Relaxed surfaces of La2Bi4O9 (C2)

Miller indices refer to the conventional cell with roughly a = 18.4 Å, b = 4.1 Å, c = 7.0 Å, beta = 97.9°. A slab's termination, or an adsorbate's site, needn't be the most stable one. Unless it was free, the lattice is the bulk crystal's, which may come from another functional.

A (100) slab (16 Bi, 8 La and 36 O atoms), relaxed in r2SCAN with the first 34 atoms held:
60
Lattice="4.0468 0 0 0 13.8118 0 0 0 33.752" pbc="T T F"
La 0.01 4.651 12.236
La 0.01 11.556 12.236
La 2.034 1.141 12.46
La 2.034 8.047 12.46
O 2.07 3.56 13.217
O 2.07 10.466 13.217
O 0.011 6.833 13.326
O 0.011 13.739 13.326
O 0.07 4.552 14.934
O 0.07 11.458 14.934
O 1.768 1.319 15.004
O 1.768 8.225 15.004
Bi 2.011 3.557 15.295
Bi 2.011 10.463 15.295
Bi 0.154 6.801 15.467
Bi 0.154 13.707 15.467
O 1.7 5.792 16.876
O 1.7 12.697 16.876
Bi 0.154 4.782 18.285
Bi 0.154 11.688 18.285
Bi 2.011 1.12 18.457
Bi 2.011 8.026 18.457
O 1.768 3.358 18.748
O 1.768 10.264 18.748
O 0.07 0.125 18.818
O 0.07 7.031 18.818
O 0.011 4.75 20.426
O 0.011 11.656 20.426
O 2.07 1.117 20.535
O 2.07 8.023 20.535
La 2.034 3.536 21.292
La 2.034 10.442 21.292
La 0.01 0.027 21.516
La 0.01 6.933 21.516
O 0.012 0.038 8.831
Bi 2.075 12.895 9.226
Bi 0.019 2.09 9.327
Bi 2.047 5.907 9.325
Bi 0.006 9.191 9.397
O 0.016 5.043 9.693
O 2.065 8.111 9.711
O 2.04 1.325 9.808
O 3.965 11.221 9.766
O 2.033 12.76 11.338
O 0.02 2.285 11.441
O 2.039 5.833 11.395
O 0.034 9.058 11.475
O 0.02 2.392 22.311
O 0.034 9.431 22.277
O 2.033 5.729 22.414
O 2.039 12.656 22.357
O 2.04 3.352 23.944
O 3.965 7.268 23.986
O 2.065 10.378 24.041
O 0.016 13.446 24.059
Bi 0.019 2.587 24.425
Bi 0.006 9.298 24.355
Bi 2.047 12.582 24.427
Bi 2.075 5.594 24.526
O 0.012 4.64 24.921

A (001) slab (8 Bi, 4 La and 18 O atoms), relaxed in r2SCAN with the first 12 atoms held:
30
Lattice="4.0468 0 0 2.0234 9.1243 0 0 0 27.8171" pbc="T T F"
Bi 2.178 2.365 11.311
O 4.117 8.192 11.948
La 4.057 5.502 12.181
O 3.791 2.999 12.668
Bi 2.011 8.672 12.893
O 2.07 6.608 13.143
O 4.094 5.046 14.674
Bi 4.034 2.983 14.925
O 5.814 8.656 15.149
La 2.034 6.153 15.637
O 2.094 3.463 15.869
Bi 2.178 0.165 16.506
O 3.989 4.202 7.886
Bi 3.996 2.123 8.188
O 1.97 7.709 8.681
La 1.977 5.194 8.773
O 1.958 2.618 8.94
Bi 4.052 8.242 9.539
O 4.004 6.204 9.899
O 3.93 1.525 10.249
O 2.012 4.473 11.071
O 4.035 7.182 16.746
O 3.93 1.005 17.568
O 1.981 5.45 17.918
Bi 2.029 3.413 18.278
O 3.982 9.037 18.877
La 4.001 6.461 19.044
O 3.993 3.946 19.136
Bi 3.996 0.407 19.629
O 1.966 7.453 19.932

A (001) slab (12 Bi, 6 La and 27 O atoms), relaxed in r2SCAN with the first 17 atoms held:
45
Lattice="4.0468 0 0 2.0234 9.1243 0 0 0 34.6713" pbc="T T F"
O 2.07 6.608 13.143
O 4.094 5.046 14.674
Bi 4.034 2.983 14.925
O 5.814 8.656 15.149
La 2.034 6.153 15.637
O 2.094 3.463 15.869
Bi 2.178 0.165 16.506
O 4.058 7.16 16.735
O 3.723 1.687 17.336
O 2.034 5.338 17.936
Bi 2.178 3.209 18.165
O 4.117 9.035 18.803
La 4.057 6.345 19.035
O 3.791 3.842 19.522
Bi 4.034 0.391 19.747
O 2.07 7.452 19.997
O 4.094 5.89 21.528
O 3.982 4.247 7.83
Bi 3.987 2.171 8.102
O 1.96 7.721 8.659
La 1.965 5.234 8.75
O 1.955 2.638 8.863
Bi 4.041 8.244 9.521
O 3.988 6.211 9.9
O 3.95 1.631 10.179
O 1.979 4.468 11.028
Bi 2.104 2.352 11.189
O 4.127 8.295 11.87
La 4.028 5.417 12.189
O 3.759 3.038 12.726
Bi 1.999 8.664 12.923
Bi 4.022 3.834 21.748
O 3.759 0.335 21.945
La 2.004 7.081 22.483
O 2.104 4.203 22.802
Bi 2.104 1.022 23.483
O 4.002 8.03 23.644
O 3.95 1.743 24.492
O 1.965 6.287 24.771
Bi 2.017 4.254 25.15
O 1.955 0.736 25.809
La 3.989 7.264 25.921
O 3.984 4.777 26.013
Bi 3.987 1.203 26.569
O 1.959 8.251 26.841
